Relaxed crystal structures

LaGaH (Cmcm), relaxed in r2SCAN:
{"group": "Cmcm", "cell": {"a": 4.345, "b": 12.542, "c": 4.246}, "sites": [["La", "4c", 0, 0.1548, 0.25], ["Ga", "4c", 0, 0.4483, 0.25], ["H", "4c", 0, 0.7512, 0.25]]}

NaGa2 (P4/nmm), relaxed in PBE:
{"group": "P4/nmm", "origin": 2, "cell": {"a": 4.068, "c": 8.017}, "sites": [["Na", "2c", 0.25, 0.25, 0.6356], ["Ga", "2a", 0.75, 0.25, 0], ["Ga", "2c", 0.25, 0.25, 0.2304]]}

NaGaAl (P4/nmm), relaxed in r2SCAN:
{"group": "P4/nmm", "origin": 2, "cell": {"a": 4.093, "c": 7.701}, "sites": [["Na", "2c", 0.25, 0.25, 0.6394], ["Al", "2a", 0.75, 0.25, 0], ["Ga", "2c", 0.25, 0.25, 0.2217]]}

KGaAl (P4/nmm), relaxed in r2SCAN:
{"group": "P4/nmm", "origin": 2, "cell": {"a": 4.293, "c": 8.75}, "sites": [["K", "2c", 0.25, 0.25, 0.6571], ["Al", "2a", 0.75, 0.25, 0], ["Ga", "2c", 0.25, 0.25, 0.1813]]}

KNaGa2Al2 (P4mm), relaxed in r2SCAN:
{"group": "P4mm", "cell": {"a": 4.129, "c": 8.655}, "sites": [["K", "1b", 0.5, 0.5, 0.377], ["Na", "1a", 0, 0, 0.6893], ["Al", "2c", 0.5, 0, -0.0007], ["Ga", "1a", 0, 0, 0.1926], ["Ga", "1b", 0.5, 0.5, 0.7984]]}

NaGa2 (P4/nmm), relaxed in r2SCAN:
{"group": "P4/nmm", "origin": 2, "cell": {"a": 4.136, "c": 7.555}, "sites": [["Na", "2c", 0.25, 0.25, 0.6451], ["Ga", "2a", 0.75, 0.25, 0], ["Ga", "2c", 0.25, 0.25, 0.2236]]}

LaCuGa (P-6m2), relaxed in r2SCAN:
{"group": "P-6m2", "cell": {"a": 4.458, "c": 3.857}, "sites": [["La", "1a", 0, 0, 0], ["Cu", "1d", "1/3", "2/3", 0.5], ["Ga", "1f", "2/3", "1/3", 0.5]]}
